Relaxed structures from a DFT study of a vacancy of Te in free-standing monolayer GaTe

They can include metastable forms and reference structures, such as a clean host or a free molecule. Learned potentials proposed many of the starting structures, and made any amorphous part.

A slab (Ga72Te71, charge -1, net moment 1 μB), relaxed in HSE06:
143
Lattice="24.5458 0 0 -12.2729 21.2573 0 0 0 21" pbc="T T F"
Te 0.041 2.339 7.818
Te 4.093 2.376 8.119
Te 2.043 5.951 8.104
Te -10.239 20.067 8.119
Te 10.186 20.056 8.104
Te 8.18 2.374 8.205
Te 12.287 2.37 8.236
Te 16.402 2.363 8.233
Te 20.522 2.354 8.217
Te -2.006 5.851 8.218
Te 6.149 5.915 8.166
Te 10.247 5.903 8.219
Te 14.348 5.895 8.241
Te 18.445 5.884 8.224
Te -4.073 9.414 8.233
Te 8.192 9.449 8.201
Te 12.292 9.437 8.226
Te 16.387 9.427 8.241
Te -0.009 9.47 8.169
Te 4.09 9.465 8.178
Te -6.136 12.974 8.235
Te -2.061 12.999 8.209
Te 2.033 13.004 8.196
Te 6.131 12.994 8.19
Te 10.231 12.981 8.201
Te 14.33 12.975 8.219
Te -8.193 16.529 8.205
Te -4.108 16.54 8.209
Te -0.018 16.544 8.209
Te 4.074 16.538 8.196
Te 8.166 16.525 8.177
Te 12.27 16.516 8.166
Te -6.144 20.081 8.157
Te -2.059 20.088 8.209
Te 2.031 20.085 8.209
Te 6.113 20.073 8.169
Ga -0.032 0.09 9.283
Ga 1.952 3.526 9.283
Ga 4.063 0.016 9.376
Ga 8.151 0.005 9.443
Ga -1.848 3.429 9.424
Ga 6.099 3.549 9.416
Ga 0.02 7.1 9.427
Ga 4.078 7.081 9.396
Ga 8.182 7.082 9.444
Ga 2.033 10.631 9.432
Ga 6.133 10.631 9.438
Ga 4.083 14.176 9.442
Ga 8.178 14.174 9.438
Ga 12.277 14.173 9.444
Ga -6.156 17.739 9.443
Ga 6.129 17.724 9.432
Ga 10.226 17.727 9.396
Ga 14.295 17.744 9.416
Ga 8.18 21.233 9.427
Ga 12.261 0 9.468
Ga 10.223 3.54 9.471
Ga 14.353 3.529 9.487
Ga 18.485 3.519 9.48
Ga -4.033 7.032 9.48
Ga 12.294 7.073 9.478
Ga 16.411 7.058 9.488
Ga -6.107 10.605 9.487
Ga -2.036 10.63 9.459
Ga 10.236 10.624 9.458
Ga 14.34 10.616 9.478
Ga -8.181 14.177 9.47
Ga -4.097 14.182 9.468
Ga -0.013 14.178 9.454
Ga -2.065 17.726 9.459
Ga 2.033 17.722 9.454
Ga 4.094 21.248 9.459
Ga 3.983 0.062 11.823
Ga 24.29 0.392 11.762
Ga -1.176 3.043 11.806
Ga 1.575 3.57 11.762
Ga 4.068 7.072 11.847
Ga 10.229 17.741 11.848
Ga 8.113 0.016 11.896
Ga 12.248 0.003 11.92
Ga 20.453 -0.002 11.881
Ga 10.19 3.538 11.924
Ga 14.372 3.524 11.941
Ga 18.599 3.495 11.93
Ga 5.989 3.555 11.868
Ga -3.956 6.946 11.93
Ga 16.433 7.046 11.941
Ga 0 7.089 11.881
Ga 8.173 7.076 11.897
Ga 12.295 7.07 11.93
Ga -6.094 10.592 11.941
Ga -2.038 10.627 11.911
Ga 2.028 10.626 11.886
Ga 6.128 10.628 11.89
Ga 10.233 10.625 11.91
Ga 14.343 10.617 11.93
Ga -8.197 14.206 11.924
Ga -4.106 14.192 11.92
Ga -0.016 14.179 11.907
Ga 4.082 14.177 11.894
Ga 8.178 14.179 11.89
Ga 12.277 14.183 11.897
Ga -2.077 17.733 11.912
Ga 2.031 17.725 11.907
Ga 6.131 17.73 11.886
Ga -6.184 17.766 11.896
Ga 14.234 17.834 11.867
Ga 4.097 21.252 11.911
Te 20.754 2.347 13.031
Te 3.81 2.437 12.989
Te -1.884 5.655 13.031
Te -10.432 20.28 12.989
Te 8.08 2.382 13.127
Te 2.035 5.891 13.085
Te 6.106 5.91 13.124
Te 4.079 9.437 13.118
Te 8.175 9.445 13.144
Te 2.038 12.993 13.141
Te 6.131 12.994 13.141
Te 10.226 12.998 13.144
Te 4.086 16.539 13.141
Te 8.186 16.549 13.118
Te -8.25 16.611 13.127
Te 12.253 16.556 13.124
Te -6.242 20.137 13.123
Te 10.235 20.093 13.085
Te 16.458 2.35 13.155
Te 12.268 2.365 13.164
Te 10.221 5.906 13.163
Te 14.351 5.893 13.18
Te 18.489 5.858 13.183
Te -4.034 9.373 13.155
Te 0.001 9.449 13.151
Te 12.28 9.443 13.168
Te 16.391 9.425 13.179
Te -6.142 12.993 13.164
Te -2.059 13 13.161
Te 14.314 12.995 13.163
Te -0.022 16.546 13.153
Te -4.137 16.567 13.153
Te -2.098 20.099 13.153
Te 2.03 20.084 13.161
Te 6.137 20.075 13.152

A slab (Ga72Te71, charge -2), relaxed in r2SCAN+rVV10:
143
Lattice="24.3866 0 0 -12.1933 21.1194 0 0 0 21" pbc="T T F"
Te 0.099 2.304 7.843
Te 4.118 2.354 7.966
Te 2.038 5.941 7.983
Te -10.17 19.916 8.017
Te 10.114 19.941 8.05
Te 8.159 2.356 8.099
Te 6.123 5.879 8.065
Te 10.203 5.863 8.125
Te -0.009 9.386 8.123
Te 4.078 9.418 8.084
Te 8.155 9.392 8.101
Te 12.233 9.372 8.145
Te -2.041 12.896 8.148
Te 2.023 12.915 8.116
Te 6.101 12.919 8.093
Te 10.177 12.9 8.113
Te 14.249 12.885 8.142
Te -8.129 16.403 8.119
Te -4.074 16.419 8.128
Te -0.011 16.429 8.131
Te 4.054 16.433 8.12
Te 8.12 16.425 8.105
Te 12.194 16.415 8.093
Te -6.1 19.943 8.065
Te -2.034 19.949 8.122
Te 2.034 19.955 8.149
Te 6.093 19.958 8.139
Te 12.234 2.349 8.155
Te 16.329 2.346 8.199
Te 14.282 5.85 8.181
Te 18.355 5.823 8.224
Te -4.028 9.317 8.197
Te 16.302 9.35 8.187
Te -6.081 12.865 8.172
Te 20.444 2.354 8.293
Te -1.97 5.753 8.27
Ga 2.051 3.543 9.238
Ga -0.01 0.039 9.313
Ga 4.025 0.028 9.263
Ga 8.103 0.005 9.346
Ga 6.074 3.513 9.307
Ga 4.055 7.038 9.295
Ga 8.142 7.035 9.346
Ga 6.109 10.571 9.345
Ga -10.167 17.632 9.339
Ga 10.164 17.632 9.333
Ga 10.177 3.512 9.382
Ga 14.279 3.497 9.434
Ga 0.057 7.03 9.408
Ga 12.232 7.022 9.403
Ga -6.044 10.516 9.443
Ga -2.015 10.546 9.42
Ga 14.264 10.543 9.411
Ga 2.028 10.554 9.359
Ga 10.184 10.555 9.371
Ga -8.113 14.075 9.4
Ga -4.062 14.081 9.404
Ga -0.007 14.079 9.385
Ga 4.064 14.081 9.361
Ga 8.134 14.085 9.356
Ga 12.207 14.086 9.367
Ga -6.113 17.619 9.358
Ga -2.047 17.605 9.381
Ga 2.025 17.603 9.387
Ga 6.095 17.61 9.374
Ga -0.006 21.116 9.396
Ga 4.078 21.111 9.427
Ga 8.149 21.086 9.448
Ga -1.746 3.359 9.55
Ga 18.379 3.484 9.523
Ga -3.981 6.965 9.503
Ga 16.327 7.001 9.456
Ga 3.937 0.077 11.69
Ga 5.954 3.527 11.734
Ga 1.655 3.646 11.674
Ga 4.061 7.056 11.722
Ga 8.056 0.017 11.773
Ga 12.158 -0.002 11.822
Ga 24.078 0.369 11.759
Ga -0.727 2.863 11.758
Ga 10.12 3.513 11.808
Ga 0.003 7.025 11.842
Ga 8.134 7.031 11.771
Ga 12.227 7.02 11.829
Ga 14.263 10.547 11.837
Ga -2.02 10.551 11.847
Ga 2.023 10.556 11.787
Ga 6.108 10.574 11.769
Ga 10.18 10.556 11.798
Ga -8.137 14.115 11.827
Ga -4.076 14.099 11.829
Ga -0.014 14.083 11.812
Ga 4.057 14.077 11.788
Ga 8.129 14.085 11.781
Ga 12.205 14.096 11.793
Ga -2.067 17.614 11.808
Ga 2.013 17.601 11.813
Ga 6.079 17.605 11.801
Ga 10.148 17.629 11.759
Ga -6.147 17.652 11.784
Ga 14.148 17.729 11.766
Ga 20.295 0.02 11.88
Ga 18.444 3.431 11.949
Ga 14.259 3.488 11.862
Ga -3.898 6.883 11.928
Ga 16.343 6.99 11.883
Ga -6.038 10.515 11.872
Ga 4.059 21.107 11.855
Te 3.82 2.427 12.89
Te -10.349 20.139 12.908
Te 8.027 2.369 13.01
Te -1.853 5.62 13.011
Te 2.094 5.916 13.027
Te 6.085 5.875 12.992
Te 4.086 9.397 13.006
Te 8.134 9.384 13.03
Te 2.031 12.908 13.046
Te 6.1 12.911 13.04
Te 10.166 12.91 13.04
Te 8.127 16.421 13.026
Te 12.178 16.447 13.025
Te -8.192 16.502 13.031
Te -6.213 20.016 12.996
Te 12.16 2.345 13.075
Te 16.278 2.319 13.126
Te 20.493 2.303 13.089
Te 14.251 5.849 13.102
Te 10.16 5.867 13.054
Te -4.004 9.326 13.117
Te 0.022 9.401 13.079
Te 12.207 9.381 13.07
Te 16.286 9.367 13.109
Te -6.1 12.913 13.081
Te -2.043 12.923 13.081
Te 14.226 12.911 13.07
Te -0.03 16.435 13.062
Te 4.047 16.412 13.052
Te -4.115 16.465 13.057
Te 1.99 19.938 13.08
Te 6.062 19.905 13.1
Te 10.137 19.914 13.056
Te -2.1 19.966 13.051
Te 18.36 5.82 13.157

A slab (Ga72Te71, charge -2), relaxed in HSE06:
143
Lattice="24.5458 0 0 -12.2729 21.2573 0 0 0 21" pbc="T T F"
Te 0.099 2.311 7.85
Te 4.138 2.375 7.957
Te 2.035 5.977 7.987
Te -10.219 20.035 7.959
Te -6.14 20.079 8.046
Te 10.163 20.058 7.99
Te 8.207 2.377 8.084
Te 12.312 2.37 8.133
Te 6.151 5.917 8.056
Te 10.262 5.903 8.104
Te -0.016 9.447 8.11
Te 8.199 9.449 8.078
Te 12.306 9.431 8.116
Te 4.093 9.474 8.065
Te -6.122 12.954 8.134
Te -2.057 12.983 8.121
Te 2.03 13.001 8.086
Te 6.131 12.997 8.063
Te 10.236 12.979 8.078
Te 14.339 12.965 8.105
Te -8.181 16.508 8.083
Te -4.1 16.531 8.097
Te -0.014 16.542 8.102
Te 4.075 16.543 8.085
Te 8.163 16.525 8.064
Te 12.271 16.518 8.054
Te -2.048 20.086 8.097
Te 2.046 20.092 8.12
Te 6.129 20.093 8.109
Te 16.437 2.369 8.176
Te 14.372 5.891 8.158
Te 18.476 5.868 8.206
Te -4.058 9.381 8.178
Te 16.405 9.411 8.159
Te 20.581 2.376 8.27
Te -1.992 5.789 8.269
Ga 4.045 0.027 9.232
Ga 2.062 3.563 9.236
Ga 12.264 21.246 9.242
Ga 8.157 0.008 9.32
Ga 6.111 3.537 9.291
Ga 4.068 7.083 9.281
Ga 8.188 7.08 9.321
Ga 2.035 10.628 9.331
Ga 6.138 10.636 9.313
Ga 10.243 10.622 9.335
Ga -0.01 14.176 9.35
Ga 4.085 14.177 9.322
Ga 8.179 14.173 9.312
Ga 12.282 14.173 9.321
Ga -10.234 17.743 9.289
Ga -6.154 17.733 9.32
Ga -2.062 17.725 9.346
Ga 2.037 17.723 9.349
Ga 6.132 17.727 9.33
Ga 10.221 17.742 9.28
Ga 12.268 0.001 9.365
Ga 10.242 3.538 9.356
Ga 14.372 3.524 9.406
Ga 16.431 7.048 9.426
Ga 0.042 7.08 9.406
Ga 12.308 7.069 9.372
Ga -6.091 10.592 9.407
Ga -2.034 10.62 9.395
Ga 14.352 10.611 9.372
Ga -8.169 14.164 9.356
Ga -4.093 14.177 9.366
Ga 8.207 21.227 9.406
Ga 4.104 21.254 9.393
Ga 18.502 3.512 9.496
Ga -4.015 7.02 9.496
Ga -1.77 3.385 9.551
Ga 3.959 0.079 11.687
Ga 24.251 0.262 11.709
Ga -0.678 2.761 11.724
Ga 5.995 3.549 11.745
Ga 1.681 3.673 11.7
Ga 4.072 7.1 11.735
Ga 10.206 17.73 11.733
Ga 14.244 17.835 11.743
Ga 8.111 0.021 11.772
Ga 12.241 0.002 11.817
Ga 10.19 3.538 11.808
Ga 8.178 7.077 11.773
Ga 12.3 7.068 11.824
Ga -2.04 10.633 11.849
Ga 2.032 10.639 11.784
Ga 6.137 10.639 11.764
Ga 10.239 10.624 11.787
Ga 14.349 10.617 11.824
Ga -8.194 14.208 11.808
Ga -4.107 14.199 11.818
Ga -0.015 14.184 11.803
Ga 4.082 14.177 11.774
Ga 8.175 14.171 11.763
Ga 12.28 14.183 11.773
Ga -2.081 17.736 11.799
Ga 2.027 17.723 11.802
Ga 6.119 17.724 11.784
Ga -6.189 17.767 11.772
Ga 4.09 21.253 11.847
Ga 20.438 0.025 11.865
Ga 14.358 3.515 11.86
Ga 18.581 3.463 11.949
Ga -3.932 6.972 11.949
Ga 16.445 7.04 11.879
Ga -0.024 7.088 11.865
Ga -6.089 10.607 11.861
Te 3.858 2.436 12.901
Te -10.406 20.244 12.899
Te 8.087 2.385 13.006
Te 6.116 5.915 12.992
Te 10.221 5.908 13.046
Te 2.087 5.96 13.035
Te 8.18 9.448 13.017
Te 4.102 9.464 13.001
Te 2.045 13.008 13.032
Te 6.134 12.995 13.02
Te 10.228 12.996 13.017
Te 14.314 12.998 13.046
Te 4.076 16.526 13.031
Te 8.175 16.521 13
Te -8.248 16.606 13.006
Te -4.142 16.579 13.04
Te -0.029 16.551 13.044
Te 12.255 16.55 12.991
Te 10.199 20.019 13.035
Te -6.253 20.145 12.978
Te -2.11 20.1 13.039
Te 16.393 2.339 13.113
Te 20.647 2.318 13.068
Te 12.245 2.363 13.064
Te -1.904 5.753 13.065
Te 14.339 5.893 13.09
Te -4.053 9.43 13.114
Te 12.28 9.446 13.054
Te 16.385 9.438 13.091
Te 0.023 9.49 13.077
Te -6.149 13.014 13.065
Te -2.059 13.025 13.067
Te 6.109 20.038 13.077
Te 2.009 20.072 13.065
Te 18.473 5.869 13.15

A slab (Ga72Te71, charge +2), relaxed in HSE06:
143
Lattice="24.5458 0 0 -12.2729 21.2573 0 0 0 21" pbc="T T F"
Te 4.135 2.351 7.981
Te 8.198 2.361 8.037
Te 12.273 2.361 8.044
Te 16.348 2.361 8.037
Te 20.411 2.35 7.981
Te -2.058 5.948 7.981
Te 2.058 5.948 7.981
Te 6.15 5.912 8.04
Te 10.233 5.906 8.042
Te 14.313 5.906 8.042
Te 18.396 5.912 8.04
Te 12.273 9.447 8.044
Te -4.098 9.461 8.036
Te 0 9.467 8.03
Te 4.099 9.461 8.037
Te 8.186 9.451 8.042
Te 16.36 9.451 8.042
Te -6.136 12.991 8.044
Te -2.046 12.995 8.042
Te 2.046 12.995 8.042
Te 6.136 12.991 8.044
Te 10.226 12.985 8.042
Te 14.319 12.985 8.042
Te -8.174 16.52 8.037
Te -4.087 16.53 8.042
Te 0 16.533 8.044
Te 4.087 16.53 8.042
Te 8.174 16.52 8.037
Te 12.273 16.518 8.041
Te -10.196 20.043 7.982
Te 10.196 20.043 7.981
Te -6.12 20.066 8.03
Te -2.041 20.074 8.042
Te 2.041 20.074 8.042
Te 6.12 20.066 8.03
Te 0 2.361 8.097
Ga 2.109 3.579 9.148
Ga 22.437 3.579 9.147
Ga 12.272 21.184 9.148
Ga 0 7.106 9.244
Ga -8.164 21.247 9.244
Ga 8.164 21.247 9.245
Ga 8.197 0 9.293
Ga 12.273 0 9.303
Ga 16.349 0 9.293
Ga 6.168 3.55 9.276
Ga 10.24 3.551 9.301
Ga 14.306 3.551 9.301
Ga 18.378 3.55 9.276
Ga 4.113 7.108 9.276
Ga 8.203 7.098 9.299
Ga 12.273 7.091 9.303
Ga 16.343 7.098 9.299
Ga 20.432 7.108 9.276
Ga -2.053 10.641 9.293
Ga 2.053 10.641 9.293
Ga 6.15 10.635 9.301
Ga 10.233 10.625 9.303
Ga 14.313 10.625 9.303
Ga 18.396 10.635 9.301
Ga 12.273 14.147 9.299
Ga -4.092 14.171 9.302
Ga 0 14.175 9.301
Ga 4.092 14.171 9.303
Ga 8.183 14.156 9.301
Ga 16.363 14.156 9.301
Ga -6.129 17.701 9.293
Ga -2.042 17.712 9.301
Ga 2.042 17.712 9.301
Ga 6.129 17.701 9.293
Ga 10.219 17.683 9.276
Ga 14.327 17.683 9.276
Ga 2.509 3.81 11.558
Ga 22.037 3.81 11.558
Ga 12.273 20.722 11.559
Ga 8.194 -0.001 11.746
Ga 16.352 -0.002 11.746
Ga 6.203 3.568 11.737
Ga 18.343 3.568 11.736
Ga 0 7.105 11.695
Ga 4.146 7.13 11.737
Ga 20.4 7.13 11.736
Ga -2.05 10.639 11.746
Ga 2.051 10.639 11.746
Ga 10.217 17.645 11.737
Ga 14.329 17.644 11.737
Ga -6.129 17.705 11.746
Ga 6.129 17.705 11.746
Ga -8.164 21.247 11.695
Ga 8.165 21.247 11.695
Ga 12.273 0 11.756
Ga 10.242 3.553 11.755
Ga 14.304 3.553 11.755
Ga 8.21 7.102 11.753
Ga 12.273 7.092 11.757
Ga 16.336 7.102 11.752
Ga 6.153 10.636 11.755
Ga 10.233 10.625 11.757
Ga 14.313 10.625 11.757
Ga 18.393 10.636 11.755
Ga 12.273 14.139 11.753
Ga -4.091 14.171 11.756
Ga 0 14.174 11.755
Ga 4.092 14.171 11.756
Ga 8.184 14.153 11.755
Ga 16.362 14.153 11.755
Ga -2.043 17.713 11.755
Ga 2.043 17.713 11.755
Te 4.095 2.349 13.008
Te 20.451 2.349 13.008
Te 8.19 2.359 13.014
Te 12.273 2.361 13.018
Te 16.356 2.359 13.014
Te -2.037 5.914 13.007
Te 2.037 5.914 13.008
Te 6.147 5.911 13.005
Te 10.232 5.906 13.019
Te 14.314 5.906 13.019
Te 18.399 5.911 13.005
Te 0 9.429 12.989
Te 12.273 9.447 13.019
Te -4.093 9.456 13.014
Te 4.093 9.456 13.014
Te 8.186 9.45 13.019
Te 16.36 9.45 13.019
Te -6.136 12.991 13.017
Te -2.044 12.988 13.013
Te 2.044 12.988 13.013
Te 6.136 12.991 13.018
Te 10.227 12.986 13.019
Te 14.319 12.986 13.019
Te -8.176 16.527 13.014
Te -4.092 16.536 13.013
Te 0 16.533 13.014
Te 4.092 16.536 13.013
Te 8.176 16.527 13.014
Te 12.273 16.521 13.006
Te -10.214 20.079 13.008
Te -6.152 20.085 12.99
Te -2.048 20.076 13.013
Te 2.048 20.076 13.013
Te 6.152 20.085 12.99
Te 10.214 20.079 13.008

A slab (Ga72Te71, charge +1, net moment 1 μB), relaxed in HSE06:
143
Lattice="24.5458 0 0 -12.2729 21.2573 0 0 0 21" pbc="T T F"
Te 0 2.362 7.918
Te 4.124 2.349 8.034
Te 20.423 2.349 8.033
Te -2.05 5.939 8.033
Te 2.051 5.939 8.031
Te -10.199 20.055 8.031
Te 10.201 20.055 8.033
Te 8.191 2.363 8.103
Te 12.273 2.363 8.116
Te 16.356 2.363 8.103
Te 6.147 5.911 8.094
Te 10.232 5.907 8.114
Te 14.315 5.907 8.115
Te 18.399 5.911 8.093
Te 12.273 9.448 8.119
Te 16.36 9.45 8.115
Te -4.096 9.454 8.102
Te 0 9.471 8.076
Te 4.096 9.455 8.102
Te 8.186 9.45 8.114
Te -6.137 12.99 8.116
Te -2.047 12.996 8.104
Te 2.048 12.996 8.105
Te 6.138 12.99 8.116
Te 10.227 12.986 8.115
Te 14.319 12.986 8.114
Te -8.178 16.526 8.102
Te -4.087 16.529 8.105
Te 0 16.534 8.107
Te 4.087 16.529 8.105
Te 8.179 16.526 8.103
Te 12.273 16.521 8.093
Te -6.116 20.065 8.078
Te -2.04 20.075 8.105
Te 2.04 20.075 8.105
Te 6.117 20.065 8.077
Ga 0.001 0.019 9.162
Ga -2.029 3.533 9.164
Ga 2.029 3.534 9.161
Ga 6.143 3.547 9.333
Ga 18.404 3.547 9.332
Ga 0.001 7.105 9.295
Ga 4.098 7.088 9.331
Ga 20.449 7.088 9.331
Ga 10.229 17.707 9.332
Ga 14.318 17.708 9.33
Ga -8.166 21.247 9.296
Ga 8.166 21.247 9.296
Ga 12.273 -0.001 9.366
Ga 10.231 3.548 9.368
Ga 14.315 3.547 9.369
Ga 8.19 7.09 9.365
Ga 12.273 7.089 9.374
Ga 16.356 7.09 9.365
Ga -2.046 10.636 9.35
Ga 2.047 10.636 9.35
Ga 6.142 10.629 9.368
Ga 10.23 10.627 9.374
Ga 14.316 10.627 9.374
Ga 18.404 10.629 9.368
Ga -4.09 14.172 9.366
Ga 0 14.174 9.361
Ga 4.091 14.172 9.366
Ga 8.184 14.166 9.369
Ga 12.273 14.163 9.365
Ga 16.362 14.166 9.368
Ga -6.13 17.709 9.351
Ga -2.043 17.713 9.362
Ga 2.044 17.713 9.362
Ga 6.131 17.71 9.351
Ga -4.084 21.255 9.352
Ga 4.084 21.254 9.352
Ga 2.152 3.603 11.616
Ga 22.396 3.602 11.618
Ga 12.272 21.141 11.617
Ga 0 7.094 11.746
Ga -8.174 21.254 11.747
Ga 8.174 21.252 11.747
Ga 8.182 0 11.804
Ga 12.273 0 11.819
Ga 16.363 0 11.804
Ga 10.226 3.546 11.822
Ga 14.32 3.546 11.822
Ga 6.135 3.554 11.789
Ga 18.41 3.554 11.788
Ga 4.1 7.079 11.787
Ga 8.189 7.09 11.818
Ga 12.273 7.087 11.827
Ga 16.356 7.09 11.818
Ga 20.445 7.079 11.787
Ga -2.046 10.629 11.803
Ga 2.046 10.629 11.803
Ga 6.139 10.626 11.822
Ga 10.229 10.628 11.827
Ga 14.317 10.628 11.827
Ga 18.407 10.626 11.822
Ga -4.092 14.171 11.818
Ga 0 14.171 11.814
Ga 4.091 14.171 11.819
Ga 8.185 14.171 11.822
Ga 12.273 14.163 11.818
Ga 16.36 14.171 11.821
Ga -6.137 17.715 11.803
Ga -2.046 17.715 11.815
Ga 2.046 17.715 11.815
Ga 6.136 17.714 11.804
Ga 10.237 17.71 11.788
Ga 14.308 17.71 11.786
Te 4.019 2.361 13.004
Te 20.526 2.36 13.003
Te -2.008 5.843 13.002
Te 2.008 5.842 13.002
Te 0 9.423 13.044
Te -10.263 20.141 13.001
Te -6.157 20.088 13.045
Te 6.157 20.088 13.045
Te 10.262 20.14 13.002
Te 8.159 2.361 13.061
Te 12.273 2.361 13.077
Te 16.386 2.361 13.062
Te 6.125 5.898 13.057
Te 10.224 5.904 13.079
Te 14.322 5.904 13.079
Te 18.421 5.898 13.057
Te -4.079 9.428 13.06
Te 4.078 9.428 13.06
Te 8.179 9.445 13.079
Te 12.273 9.448 13.082
Te 16.367 9.446 13.079
Te -6.136 12.991 13.076
Te -2.044 12.983 13.067
Te 2.044 12.983 13.068
Te 6.135 12.991 13.076
Te 10.228 12.994 13.079
Te 14.318 12.994 13.079
Te -4.097 16.538 13.068
Te 0 16.533 13.068
Te 4.096 16.538 13.068
Te 12.273 16.547 13.056
Te -8.193 16.554 13.06
Te 8.192 16.554 13.061
Te -2.052 20.079 13.068
Te 2.052 20.079 13.068

A slab (Ga72Te71, charge +1, net moment 1 μB), relaxed in HSE06:
143
Lattice="24.5458 0 0 -12.2729 21.2573 0 0 0 21" pbc="T T F"
Te 0 2.362 7.913
Te -2.045 5.943 8.047
Te 2.045 5.943 8.048
Te -10.199 20.049 8.044
Te 10.199 20.049 8.044
Te 4.116 2.351 8.053
Te 8.185 2.364 8.112
Te 12.273 2.364 8.125
Te 16.361 2.364 8.112
Te 20.43 2.351 8.053
Te 6.144 5.91 8.101
Te 10.23 5.904 8.122
Te 14.316 5.904 8.122
Te 18.402 5.91 8.101
Te 8.184 9.448 8.12
Te 12.273 9.444 8.125
Te 16.362 9.448 8.119
Te -4.093 9.455 8.107
Te 0 9.475 8.085
Te 4.093 9.455 8.108
Te -6.136 12.989 8.119
Te -2.047 13 8.111
Te 2.047 13 8.111
Te 6.137 12.989 8.12
Te 10.226 12.983 8.119
Te 14.32 12.983 8.119
Te -8.177 16.524 8.107
Te -4.088 16.533 8.113
Te 0 16.537 8.115
Te 4.088 16.533 8.113
Te 8.177 16.524 8.107
Te 12.273 16.515 8.1
Te -6.119 20.067 8.085
Te -2.041 20.078 8.113
Te 2.041 20.078 8.114
Te 6.119 20.067 8.085
Ga 0 0.025 9.148
Ga -2.02 3.538 9.177
Ga 2.02 3.538 9.179
Ga 6.139 3.549 9.346
Ga 18.407 3.549 9.346
Ga 0 7.114 9.317
Ga 4.097 7.09 9.341
Ga 20.449 7.09 9.341
Ga 10.228 17.698 9.339
Ga 14.318 17.698 9.339
Ga -8.166 21.247 9.309
Ga 8.166 21.247 9.309
Ga 8.187 -0.001 9.36
Ga 12.273 0.001 9.375
Ga 16.359 -0.001 9.36
Ga 10.228 3.545 9.377
Ga 14.318 3.545 9.377
Ga 8.188 7.088 9.371
Ga 12.273 7.085 9.38
Ga 16.358 7.088 9.371
Ga -2.046 10.64 9.358
Ga 2.047 10.64 9.358
Ga 6.14 10.628 9.373
Ga 10.228 10.623 9.378
Ga 14.317 10.623 9.378
Ga 18.406 10.628 9.372
Ga -4.091 14.174 9.371
Ga 0 14.176 9.368
Ga 4.092 14.174 9.371
Ga 8.183 14.164 9.372
Ga 12.273 14.155 9.369
Ga 16.363 14.164 9.372
Ga -6.132 17.712 9.358
Ga -2.044 17.717 9.37
Ga 2.045 17.717 9.37
Ga 6.132 17.712 9.358
Ga -2.054 3.595 11.64
Ga 2.05 3.592 11.642
Ga 12.274 21.039 11.595
Ga 4.094 0.005 11.758
Ga 8.178 0.002 11.813
Ga 12.273 0.002 11.827
Ga 16.368 0.002 11.813
Ga 20.452 0.005 11.758
Ga 10.219 3.545 11.831
Ga 14.327 3.545 11.831
Ga 6.113 3.552 11.801
Ga 18.433 3.553 11.801
Ga 0 7.104 11.768
Ga 4.092 7.077 11.797
Ga 8.183 7.085 11.824
Ga 12.273 7.083 11.834
Ga 16.362 7.086 11.824
Ga 20.453 7.078 11.797
Ga -6.136 10.623 11.826
Ga -2.044 10.633 11.81
Ga 2.044 10.633 11.811
Ga 6.136 10.623 11.826
Ga 10.227 10.623 11.832
Ga 14.319 10.623 11.832
Ga -4.092 14.175 11.823
Ga 0 14.175 11.821
Ga 4.092 14.175 11.824
Ga 8.185 14.167 11.826
Ga 12.273 14.155 11.822
Ga 16.361 14.167 11.825
Ga -6.138 17.721 11.811
Ga -2.046 17.718 11.823
Ga 2.047 17.719 11.823
Ga 6.138 17.721 11.811
Ga 10.236 17.693 11.795
Ga 14.311 17.693 11.795
Te 3.982 2.37 12.999
Te 20.564 2.37 12.999
Te -2.006 5.851 13.015
Te 2.006 5.85 13.015
Te -10.26 20.127 13.013
Te 10.26 20.127 13.013
Te 8.147 2.361 13.069
Te 12.273 2.363 13.082
Te 16.399 2.361 13.069
Te 6.118 5.898 13.066
Te 10.221 5.903 13.086
Te 14.325 5.903 13.086
Te 18.428 5.898 13.066
Te -4.076 9.43 13.066
Te 0 9.436 13.057
Te 4.076 9.43 13.066
Te 8.176 9.442 13.084
Te 12.273 9.445 13.087
Te 16.37 9.443 13.084
Te -6.135 12.99 13.079
Te -2.045 12.989 13.074
Te 2.046 12.989 13.074
Te 6.135 12.99 13.079
Te 10.227 12.99 13.084
Te 14.319 12.99 13.083
Te -8.19 16.549 13.068
Te -4.099 16.542 13.073
Te 0 16.537 13.076
Te 4.099 16.542 13.074
Te 8.19 16.549 13.068
Te 12.273 16.538 13.065
Te -6.164 20.093 13.056
Te -2.054 20.082 13.076
Te 2.055 20.082 13.076
Te 6.164 20.093 13.056
